Relaxed structures from a DFT study of the aqueous oxidation of the Ge-S bond of GeH2(OH)-SGeH3 (a cluster model of GeS2) by Br2; 3 further explicit waters, multistep oxidation

They can include metastable forms and fragments. Learned potentials proposed many of the starting structures.

The reactants' complex (2 Br, 2 Ge, 12 H, 4 O and 1 S atoms, singlet), relaxed in B3LYP-D4 in a continuum of water:
21
pbc="F F F"
O -0.039 2.226 -0.131
Ge -0.639 1.579 -1.758
S 1.041 0.609 -2.848
Ge 0.985 -1.513 -2.035
Br 1.934 1.102 1.039
Br 3.748 0.046 2.164
O -1.745 1.472 1.912
O -1.642 -1.186 1.163
O 0.62 -2.611 1.868
H 0.249 3.152 -0.197
H -1.076 2.81 -2.556
H -1.709 0.565 -1.358
H 1.479 -2.38 -3.203
H -0.466 -1.833 -1.652
H 1.931 -1.612 -0.83
H -1.322 1.648 2.767
H -1.133 1.849 1.239
H -1.675 -0.244 1.464
H -1.611 -1.13 0.196
H -0.171 -2.075 1.621
H 1.239 -2.474 1.135

The products' complex (2 Br, 2 Ge, 12 H, 4 O and 1 S atoms, singlet), relaxed in B3LYP-D4 in a continuum of water:
21
pbc="F F F"
O 1.468 -1.09 -0.625
Ge 2.168 -0.942 1.008
S -1.76 -1.235 -0.352
Ge -2.079 -1.141 -2.62
Br -1.578 -3.592 -0.117
Br -1.934 1.586 -0.506
O -0.738 0.853 2.538
O 1.634 0.776 1.591
O 1.279 2.487 -0.273
H 0.485 -1.137 -0.595
H 1.517 -1.852 2.042
H 3.676 -0.845 0.851
H -0.916 -0.337 -3.218
H -3.433 -0.463 -2.868
H -2.073 -2.598 -3.102
H -1.243 1.137 1.744
H -0.877 1.554 3.195
H 1.581 1.478 0.835
H 0.706 0.799 2.042
H 0.34 2.287 -0.491
H 1.776 2.278 -1.081

An intermediate (2 Br, 2 Ge, 12 H, 4 O and 1 S atoms, singlet), relaxed in B3LYP-D4 in a continuum of water:
21
pbc="F F F"
O -0.162 -1.219 -1.131
Ge -1.331 -2.069 -0.077
S -1.252 -1.103 2.024
Ge 0.949 -1.52 2.633
Br -1.122 3.874 0.799
Br -1.199 1.338 1.415
O 0.83 2.504 -1.731
O -1.164 0.817 -2.567
O 2.043 0.331 -0.528
H 0.41 3.029 -1.025
H -2.766 -1.825 -0.544
H -0.832 -3.496 0.13
H 1.625 -0.148 2.621
H 0.815 -2.131 4.03
H 1.489 -2.491 1.581
H 1.325 1.791 -1.256
H -0.496 1.505 -2.312
H -2.005 1.139 -2.21
H -0.593 -0.486 -1.657
H 1.289 -0.298 -0.622
H 2.147 0.459 0.426

An intermediate (2 Br, 2 Ge, 12 H, 4 O and 1 S atoms, singlet), relaxed in B3LYP-D4 in a continuum of water:
21
pbc="F F F"
O 1.408 2.172 -0.033
Ge 2.34 0.883 0.821
S -2.403 -1.311 -1.176
Ge -1.222 -3.238 -0.939
Br -0.791 -0.021 -2.213
Br 1.37 1.798 -3.285
O 1.173 -0.488 1.175
O -1.285 0.083 1.517
O -1.077 2.505 0.943
H 1.397 2.055 -1.016
H 2.676 1.457 2.191
H 3.435 0.332 -0.089
H 0.05 -2.923 -0.138
H -2.18 -4.166 -0.177
H -0.892 -3.754 -2.346
H 1.199 -1.187 0.5
H -0.171 2.476 0.528
H -1.683 2.788 0.24
H -1.764 -0.389 0.787
H -0.289 -0.191 1.429
H -1.289 1.118 1.28

An intermediate (2 Br, 2 Ge, 12 H, 4 O and 1 S atoms, singlet), relaxed in B3LYP-D4 in a continuum of water:
21
pbc="F F F"
O -0.961 -0.87 -1.699
Ge -0.042 -1.735 -0.306
S 1.857 1.83 1.361
Ge 3.692 0.488 1.46
Br 1.434 1.696 -0.893
Br 0.523 1.03 -3.751
O -3.171 0.099 -1.182
O -2.779 0.379 1.434
O -0.265 -0.717 1.154
H -0.451 -0.276 -2.334
H -0.874 -2.985 -0.076
H 1.399 -1.773 -0.789
H 3.29 -0.889 0.917
H 4.028 0.461 2.958
H 4.796 1.14 0.616
H -1.932 -0.432 -1.497
H -3.113 0.294 -0.201
H -3.282 0.958 -1.621
H -1.858 0.022 1.421
H 0.407 -0.013 1.28
H -2.695 1.292 1.747

A reactant or product on its own (1 Br, 1 Ge, 3 H and 1 S atoms, singlet), relaxed in B3LYP-D4 in a continuum of water:
6
pbc="F F F"
Ge -0.659 0.07 0.262
S 1.319 1.003 -0.387
Br 2.418 -0.846 -1.035
H -0.358 -0.908 1.405
H -1.27 -0.625 -0.96
H -1.449 1.306 0.715
